Relaxed structures from a DFT study of cyclo[C(CC)CHCHC(CO)CHCH] adsorbed on Ru(10-11)

They can include metastable forms and reference structures, such as a clean host or a free molecule. Learned potentials proposed many of the starting structures, and made any amorphous part.

A slab (C9H4ORu96), relaxed in rev-vdW-DF2 with the first 48 atoms held:
110
Lattice="12.7002 0 0 -2.2867 12.4927 0 0 0 22.5" pbc="T T F"
Ru -0.196 1.928 6
Ru 6.154 1.928 6
Ru 1.54 4.01 6
Ru 7.89 4.01 6
Ru 3.275 6.092 6
Ru 9.625 6.092 6
Ru -1.339 8.174 6
Ru 5.011 8.174 6
Ru 0.396 10.256 6
Ru 6.746 10.256 6
Ru 2.132 12.338 6
Ru 8.482 12.338 6
Ru 2.401 1.528 6.343
Ru 8.751 1.528 6.343
Ru 4.136 3.61 6.343
Ru 10.486 3.61 6.343
Ru -0.478 5.692 6.343
Ru 5.872 5.692 6.343
Ru 1.257 7.774 6.343
Ru 7.607 7.774 6.343
Ru 2.993 9.856 6.343
Ru 9.343 9.856 6.343
Ru -1.622 11.938 6.343
Ru 4.728 11.938 6.343
Ru 4.419 1.61 8.058
Ru 10.769 1.61 8.058
Ru -0.196 3.692 8.058
Ru 6.154 3.692 8.058
Ru 1.54 5.774 8.058
Ru 7.89 5.774 8.058
Ru 3.275 7.856 8.058
Ru 9.625 7.856 8.058
Ru -1.339 9.939 8.058
Ru 5.011 9.939 8.058
Ru 0.396 12.021 8.058
Ru 6.746 12.021 8.058
Ru 0.665 1.21 8.401
Ru 7.015 1.21 8.401
Ru 2.401 3.292 8.401
Ru 8.751 3.292 8.401
Ru 4.136 5.374 8.401
Ru 10.486 5.374 8.401
Ru -0.478 7.456 8.401
Ru 5.872 7.456 8.401
Ru 1.257 9.539 8.401
Ru 7.607 9.539 8.401
Ru 2.993 11.621 8.401
Ru 9.343 11.621 8.401
Ru 2.667 1.289 10.145
Ru 9.025 1.3 10.149
Ru 4.418 3.38 10.141
Ru 10.759 3.384 10.142
Ru -0.207 5.469 10.119
Ru 7.88 7.55 10.144
Ru 3.289 9.628 10.114
Ru -1.334 11.688 10.127
Ru 6.148 5.462 10.156
Ru 1.548 7.543 10.166
Ru 9.621 9.622 10.164
Ru 5.003 11.713 10.152
Ru 5.258 0.899 10.47
Ru 11.636 0.907 10.477
Ru 0.654 2.987 10.463
Ru 7.002 2.98 10.478
Ru 2.391 5.06 10.472
Ru 8.74 5.062 10.475
Ru 4.121 7.15 10.479
Ru 10.499 7.159 10.499
Ru -0.483 9.202 10.492
Ru 5.865 9.225 10.48
Ru 1.237 11.305 10.474
Ru 7.596 11.31 10.47
Ru 7.321 0.962 12.136
Ru 9.043 3.028 12.137
Ru 4.461 5.112 12.131
Ru 10.723 5.114 12.121
Ru 6.17 7.209 12.147
Ru 7.911 9.287 12.135
Ru 3.292 11.375 12.134
Ru 9.618 11.387 12.126
Ru 0.959 0.945 12.21
Ru 2.741 3.038 12.232
Ru 1.539 9.356 12.18
Ru -0.158 7.192 12.288
Ru 3.573 0.559 12.427
Ru 9.869 0.565 12.425
Ru 5.295 2.652 12.429
Ru 7.011 4.749 12.432
Ru 8.724 6.829 12.416
Ru 4.153 8.949 12.401
Ru 5.862 10.99 12.427
Ru 11.588 2.573 12.478
Ru 0.604 4.697 12.501
Ru 2.543 6.827 12.537
Ru 10.423 8.877 12.497
Ru -0.465 11.073 12.486
C 0.777 2.608 13.387
C 0.286 8.833 13.69
C 1.692 3.514 13.943
O -0.843 9.552 13.935
C 0.6 7.577 14.366
C 1.413 4.835 14.476
C -0.411 6.568 14.511
C 0.006 5.18 14.592
C 2.429 5.884 14.582
C 2.01 7.245 14.587
H 11.266 6.838 14.777
H -0.702 4.431 14.953
H 3.417 5.61 14.959
H 2.648 8.03 14.998

A slab (C9H4ORu96), relaxed in rev-vdW-DF2 with the first 48 atoms held:
110
Lattice="12.7002 0 0 -2.2867 12.4927 0 0 0 22.5" pbc="T T F"
Ru -0.196 1.928 6
Ru 6.154 1.928 6
Ru 1.54 4.01 6
Ru 7.89 4.01 6
Ru 3.275 6.092 6
Ru 9.625 6.092 6
Ru -1.339 8.174 6
Ru 5.011 8.174 6
Ru 0.396 10.256 6
Ru 6.746 10.256 6
Ru 2.132 12.338 6
Ru 8.482 12.338 6
Ru 2.401 1.528 6.343
Ru 8.751 1.528 6.343
Ru 4.136 3.61 6.343
Ru 10.486 3.61 6.343
Ru -0.478 5.692 6.343
Ru 5.872 5.692 6.343
Ru 1.257 7.774 6.343
Ru 7.607 7.774 6.343
Ru 2.993 9.856 6.343
Ru 9.343 9.856 6.343
Ru -1.622 11.938 6.343
Ru 4.728 11.938 6.343
Ru 4.419 1.61 8.058
Ru 10.769 1.61 8.058
Ru -0.196 3.692 8.058
Ru 6.154 3.692 8.058
Ru 1.54 5.774 8.058
Ru 7.89 5.774 8.058
Ru 3.275 7.856 8.058
Ru 9.625 7.856 8.058
Ru -1.339 9.939 8.058
Ru 5.011 9.939 8.058
Ru 0.396 12.021 8.058
Ru 6.746 12.021 8.058
Ru 0.665 1.21 8.401
Ru 7.015 1.21 8.401
Ru 2.401 3.292 8.401
Ru 8.751 3.292 8.401
Ru 4.136 5.374 8.401
Ru 10.486 5.374 8.401
Ru -0.478 7.456 8.401
Ru 5.872 7.456 8.401
Ru 1.257 9.539 8.401
Ru 7.607 9.539 8.401
Ru 2.993 11.621 8.401
Ru 9.343 11.621 8.401
Ru 2.675 1.286 10.143
Ru 4.418 3.386 10.143
Ru 10.761 3.385 10.148
Ru -0.207 5.465 10.107
Ru 9.618 9.634 10.133
Ru -1.347 11.691 10.095
Ru 9.028 1.294 10.154
Ru 6.142 5.469 10.159
Ru 1.532 7.542 10.162
Ru 7.883 7.56 10.152
Ru 3.261 9.63 10.155
Ru 5.007 11.709 10.155
Ru 5.269 0.908 10.47
Ru 11.63 0.912 10.476
Ru 0.66 2.986 10.457
Ru 7.007 2.983 10.484
Ru 2.394 5.07 10.487
Ru 8.737 5.059 10.479
Ru 4.11 7.147 10.494
Ru 10.49 7.157 10.501
Ru -0.484 9.214 10.479
Ru 5.857 9.225 10.482
Ru 1.245 11.323 10.474
Ru 7.605 11.304 10.475
Ru 7.332 0.955 12.145
Ru 9.055 3.024 12.141
Ru 4.453 5.129 12.148
Ru 10.715 5.112 12.129
Ru 6.168 7.218 12.15
Ru 1.566 9.346 12.138
Ru 7.947 9.291 12.148
Ru 9.663 11.345 12.125
Ru 3.303 11.381 12.134
Ru 0.979 0.929 12.194
Ru 2.748 3.052 12.239
Ru -0.192 7.196 12.195
Ru 3.595 0.585 12.427
Ru 9.883 0.551 12.421
Ru 5.301 2.663 12.427
Ru 7.013 4.761 12.43
Ru 8.719 6.835 12.423
Ru 4.165 8.94 12.419
Ru 5.869 10.984 12.426
Ru 11.607 2.55 12.472
Ru 0.598 4.683 12.48
Ru -0.482 11.064 12.489
Ru 2.466 6.856 12.569
Ru 10.521 8.894 12.58
C 0.823 2.592 13.374
C -0.455 8.675 13.794
C 1.703 3.53 13.945
O 0.35 9.761 13.898
C 0.12 7.445 14.336
C -0.72 6.292 14.421
C 1.308 4.821 14.482
C -0.135 4.99 14.552
C 2.172 5.996 14.619
H 10.909 6.425 14.598
C 1.577 7.297 14.577
H -0.756 4.153 14.88
H 2.101 8.149 15.015
H 3.159 5.862 15.067

A slab (C9H4ORu96), relaxed in rev-vdW-DF2 with the first 48 atoms held:
110
Lattice="12.7002 0 0 -2.2867 12.4927 0 0 0 22.5" pbc="T T F"
Ru -0.196 1.928 6
Ru 6.154 1.928 6
Ru 1.54 4.01 6
Ru 7.89 4.01 6
Ru 3.275 6.092 6
Ru 9.625 6.092 6
Ru -1.339 8.174 6
Ru 5.011 8.174 6
Ru 0.396 10.256 6
Ru 6.746 10.256 6
Ru 2.132 12.338 6
Ru 8.482 12.338 6
Ru 2.401 1.528 6.343
Ru 8.751 1.528 6.343
Ru 4.136 3.61 6.343
Ru 10.486 3.61 6.343
Ru -0.478 5.692 6.343
Ru 5.872 5.692 6.343
Ru 1.257 7.774 6.343
Ru 7.607 7.774 6.343
Ru 2.993 9.856 6.343
Ru 9.343 9.856 6.343
Ru -1.622 11.938 6.343
Ru 4.728 11.938 6.343
Ru 4.419 1.61 8.058
Ru 10.769 1.61 8.058
Ru -0.196 3.692 8.058
Ru 6.154 3.692 8.058
Ru 1.54 5.774 8.058
Ru 7.89 5.774 8.058
Ru 3.275 7.856 8.058
Ru 9.625 7.856 8.058
Ru -1.339 9.939 8.058
Ru 5.011 9.939 8.058
Ru 0.396 12.021 8.058
Ru 6.746 12.021 8.058
Ru 0.665 1.21 8.401
Ru 7.015 1.21 8.401
Ru 2.401 3.292 8.401
Ru 8.751 3.292 8.401
Ru 4.136 5.374 8.401
Ru 10.486 5.374 8.401
Ru -0.478 7.456 8.401
Ru 5.872 7.456 8.401
Ru 1.257 9.539 8.401
Ru 7.607 9.539 8.401
Ru 2.993 11.621 8.401
Ru 9.343 11.621 8.401
Ru 10.749 3.387 10.135
Ru -0.205 5.463 10.142
Ru 6.165 5.456 10.117
Ru 1.552 7.516 10.119
Ru 7.886 7.541 10.15
Ru 5.021 11.707 10.126
Ru 2.675 1.298 10.151
Ru 9.022 1.298 10.151
Ru 4.426 3.389 10.18
Ru 3.268 9.624 10.159
Ru 9.617 9.632 10.151
Ru -1.355 11.71 10.178
Ru 1.23 11.315 10.444
Ru 5.272 0.905 10.481
Ru 11.646 0.902 10.504
Ru 0.675 2.963 10.502
Ru 7.002 2.979 10.48
Ru 2.397 5.053 10.48
Ru 8.737 5.062 10.474
Ru 4.128 7.124 10.477
Ru 10.48 7.145 10.472
Ru -0.466 9.217 10.461
Ru 5.865 9.219 10.473
Ru 7.598 11.309 10.475
Ru 7.327 0.952 12.141
Ru 9.026 3.057 12.142
Ru 10.777 5.128 12.13
Ru -0.209 7.23 12.128
Ru 6.185 7.2 12.141
Ru 7.906 9.287 12.134
Ru 2.678 3.066 12.196
Ru 4.427 5.148 12.238
Ru 1.595 9.272 12.177
Ru 3.325 11.318 12.184
Ru 9.596 11.345 12.159
Ru 0.944 0.995 12.269
Ru 3.587 0.516 12.45
Ru 9.886 0.59 12.431
Ru 11.578 2.682 12.401
Ru 7.007 4.766 12.414
Ru 8.738 6.815 12.427
Ru 4.187 8.869 12.419
Ru 10.466 8.895 12.422
Ru 5.875 10.997 12.424
Ru 5.319 2.606 12.531
Ru 0.581 4.752 12.461
Ru 2.432 6.905 12.466
Ru -0.568 10.9 12.496
C 1.61 10.917 13.343
C 3.113 4.646 13.711
O 2.032 5.45 13.911
C 0.625 11.628 14.005
C 3.08 3.311 14.298
C 1.791 2.661 14.396
C 2.932 0.5 14.474
C 1.657 1.236 14.455
C 4.34 2.591 14.526
C 4.22 1.158 14.605
H 0.908 3.275 14.597
H 5.075 0.567 14.937
H 0.793 0.792 14.96
H 5.123 3.099 15.104

A slab (C9H4ORu96), relaxed in rev-vdW-DF2 with the first 48 atoms held:
110
Lattice="12.7002 0 0 -2.2867 12.4927 0 0 0 22.5" pbc="T T F"
Ru -0.196 1.928 6
Ru 6.154 1.928 6
Ru 1.54 4.01 6
Ru 7.89 4.01 6
Ru 3.275 6.092 6
Ru 9.625 6.092 6
Ru -1.339 8.174 6
Ru 5.011 8.174 6
Ru 0.396 10.256 6
Ru 6.746 10.256 6
Ru 2.132 12.338 6
Ru 8.482 12.338 6
Ru 2.401 1.528 6.343
Ru 8.751 1.528 6.343
Ru 4.136 3.61 6.343
Ru 10.486 3.61 6.343
Ru -0.478 5.692 6.343
Ru 5.872 5.692 6.343
Ru 1.257 7.774 6.343
Ru 7.607 7.774 6.343
Ru 2.993 9.856 6.343
Ru 9.343 9.856 6.343
Ru -1.622 11.938 6.343
Ru 4.728 11.938 6.343
Ru 4.419 1.61 8.058
Ru 10.769 1.61 8.058
Ru -0.196 3.692 8.058
Ru 6.154 3.692 8.058
Ru 1.54 5.774 8.058
Ru 7.89 5.774 8.058
Ru 3.275 7.856 8.058
Ru 9.625 7.856 8.058
Ru -1.339 9.939 8.058
Ru 5.011 9.939 8.058
Ru 0.396 12.021 8.058
Ru 6.746 12.021 8.058
Ru 0.665 1.21 8.401
Ru 7.015 1.21 8.401
Ru 2.401 3.292 8.401
Ru 8.751 3.292 8.401
Ru 4.136 5.374 8.401
Ru 10.486 5.374 8.401
Ru -0.478 7.456 8.401
Ru 5.872 7.456 8.401
Ru 1.257 9.539 8.401
Ru 7.607 9.539 8.401
Ru 2.993 11.621 8.401
Ru 9.343 11.621 8.401
Ru 2.682 1.303 10.147
Ru 9.021 1.295 10.146
Ru 4.423 3.38 10.15
Ru 6.155 5.452 10.12
Ru 3.268 9.631 10.127
Ru -1.34 11.717 10.141
Ru 4.983 11.719 10.089
Ru 10.76 3.381 10.153
Ru -0.2 5.464 10.161
Ru 1.534 7.546 10.163
Ru 7.87 7.542 10.159
Ru 9.614 9.647 10.17
Ru 5.28 0.9 10.467
Ru 11.623 0.858 10.513
Ru 0.662 2.984 10.479
Ru 7.014 2.989 10.471
Ru 2.396 5.059 10.477
Ru 8.749 5.083 10.484
Ru 4.131 7.158 10.48
Ru 10.481 7.152 10.477
Ru -0.504 9.237 10.476
Ru 5.86 9.236 10.47
Ru 1.253 11.282 10.469
Ru 7.608 11.309 10.519
Ru 1 1.003 12.136
Ru 7.306 0.955 12.138
Ru 2.712 3.047 12.137
Ru 9.045 3.049 12.145
Ru 4.452 5.108 12.132
Ru 10.801 5.117 12.138
Ru 3.292 11.367 12.126
Ru -0.145 7.179 12.184
Ru 6.139 7.193 12.205
Ru 1.583 9.259 12.189
Ru 7.899 9.287 12.206
Ru 9.66 11.409 12.297
Ru 3.57 0.606 12.419
Ru 9.864 0.622 12.424
Ru 5.294 2.669 12.43
Ru 11.617 2.667 12.427
Ru 0.665 4.709 12.433
Ru 7.002 4.748 12.414
Ru 2.434 6.763 12.431
Ru 8.76 6.763 12.448
Ru 4.085 8.834 12.481
Ru 10.523 8.857 12.469
Ru -0.338 11.083 12.46
Ru 5.814 11.06 12.519
C 5.876 8.86 13.385
C -0.533 9.567 13.777
O 0.368 8.582 13.877
C 6.667 9.866 13.933
C 8.044 9.807 14.332
C 8.826 11.05 14.395
C 10.883 9.643 14.452
C 10.239 10.968 14.455
C 8.684 8.532 14.588
C 10.108 8.445 14.669
H -1.883 11.809 14.844
H 8.305 11.942 14.76
H 8.056 7.684 14.883
H 10.586 7.519 14.991
